Relaxed surfaces of Ni5Te3 (Pmmn)

Miller indices refer to the conventional cell with roughly a = 11.5 Å, b = 3.8 Å, c = 6.1 Å. A slab's termination, or an adsorbate's site, needn't be the most stable one. Unless it was free, the lattice is the bulk crystal's, which may come from another functional.

A (001) slab with F added as an adsorbate (FNi40Te24), relaxed in r2SCAN with the first 32 atoms held:
65
Lattice="7.6529 0 0 0 11.4266 0 0 0 23.6642" pbc="T T F"
Te 0.957 2.857 5.832
Te 4.783 2.857 5.832
Te 0.957 6.552 5.84
Te 4.783 6.552 5.84
Te 0.957 10.588 5.84
Te 4.783 10.588 5.84
Ni 2.87 0.91 6.107
Ni 6.696 0.91 6.107
Ni 2.87 4.803 6.107
Ni 6.696 4.803 6.107
Ni 0.957 8.57 7.432
Ni 4.783 8.57 7.432
Ni 2.87 6.747 7.566
Ni 6.696 6.747 7.566
Ni 2.87 10.393 7.566
Ni 6.696 10.393 7.566
Ni 0.957 1.065 7.675
Ni 4.783 1.065 7.675
Ni 2.87 2.857 7.708
Ni 6.696 2.857 7.708
Ni 0.957 4.649 7.675
Ni 4.783 4.649 7.675
Te 2.87 0.923 9.327
Te 6.696 0.923 9.327
Te 2.87 4.79 9.327
Te 6.696 4.79 9.327
Ni 0.957 6.623 9.261
Ni 4.783 6.623 9.261
Te 2.87 8.57 9.258
Te 6.696 8.57 9.258
Ni 0.957 10.517 9.261
Ni 4.783 10.517 9.261
Te 4.785 6.649 11.837
Te 0.957 6.665 11.839
Ni 2.859 0.888 11.902
Ni 6.69 0.903 11.89
Te 0.952 2.837 11.911
Te 4.779 2.858 11.884
Ni 2.882 4.806 11.881
Ni 6.684 4.81 11.882
Te 0.954 10.476 11.86
Te 4.777 10.512 11.859
Ni 2.858 6.726 13.466
Ni 6.714 6.733 13.47
Ni 4.786 8.6 13.47
Ni 0.936 0.981 13.606
Ni 4.777 1.046 13.575
Ni 0.956 4.69 13.581
Ni 4.783 4.656 13.588
Ni 0.954 8.603 13.559
Ni 2.82 10.4 13.575
Ni 6.733 10.42 13.555
Ni 2.847 2.866 13.707
Ni 6.71 2.871 13.708
Ni 4.787 6.607 15.024
Ni 0.961 6.622 15.066
Ni 4.779 10.567 15.07
Te 2.879 0.897 15.309
Te 6.65 0.917 15.33
Te 2.87 4.861 15.325
Te 6.7 4.867 15.329
Te 2.93 8.493 15.303
Te 6.643 8.518 15.302
Ni 0.907 10.671 15.345
F 1.067 10.094 17.07

A (001) slab with F added as an adsorbate (FNi40Te24), relaxed in r2SCAN with the first 32 atoms held:
65
Lattice="7.6529 0 0 0 11.4266 0 0 0 23.6642" pbc="T T F"
Te 0.957 2.857 5.832
Te 4.783 2.857 5.832
Te 0.957 6.552 5.84
Te 4.783 6.552 5.84
Te 0.957 10.588 5.84
Te 4.783 10.588 5.84
Ni 2.87 0.91 6.107
Ni 6.696 0.91 6.107
Ni 2.87 4.803 6.107
Ni 6.696 4.803 6.107
Ni 0.957 8.57 7.432
Ni 4.783 8.57 7.432
Ni 2.87 6.747 7.566
Ni 6.696 6.747 7.566
Ni 2.87 10.393 7.566
Ni 6.696 10.393 7.566
Ni 0.957 1.065 7.675
Ni 4.783 1.065 7.675
Ni 2.87 2.857 7.708
Ni 6.696 2.857 7.708
Ni 0.957 4.649 7.675
Ni 4.783 4.649 7.675
Te 2.87 0.923 9.327
Te 6.696 0.923 9.327
Te 2.87 4.79 9.327
Te 6.696 4.79 9.327
Ni 0.957 6.623 9.261
Ni 4.783 6.623 9.261
Te 2.87 8.57 9.258
Te 6.696 8.57 9.258
Ni 0.957 10.517 9.261
Ni 4.783 10.517 9.261
Ni 6.696 0.959 11.845
Te 0.962 6.616 11.828
Te 4.778 6.617 11.828
Te 0.951 10.487 11.839
Te 4.789 10.487 11.839
Te 0.95 2.851 11.896
Te 4.79 2.851 11.895
Ni 6.696 4.701 11.851
Ni 2.87 4.95 12.048
Ni 2.87 0.642 12.156
Ni 0.655 8.545 13.359
Ni 5.085 8.545 13.359
Ni 2.87 9.769 13.374
Ni 6.696 6.587 13.492
Ni 2.87 7.159 13.455
Ni 6.696 10.505 13.532
Ni 0.813 1.057 13.613
Ni 4.926 1.057 13.613
Ni 2.871 2.842 13.582
Ni 0.855 4.663 13.608
Ni 4.884 4.663 13.608
Ni 6.696 2.868 13.796
Te 2.869 0.759 15.021
Ni 1.014 6.676 15.013
Ni 4.726 6.676 15.013
Ni 1.075 10.448 14.97
Ni 4.664 10.448 14.97
Te 2.87 4.898 15.153
Te 6.696 8.537 15.336
Te 6.696 0.831 15.423
Te 6.696 4.874 15.415
Te 2.87 8.535 15.596
F 2.867 1.667 16.813
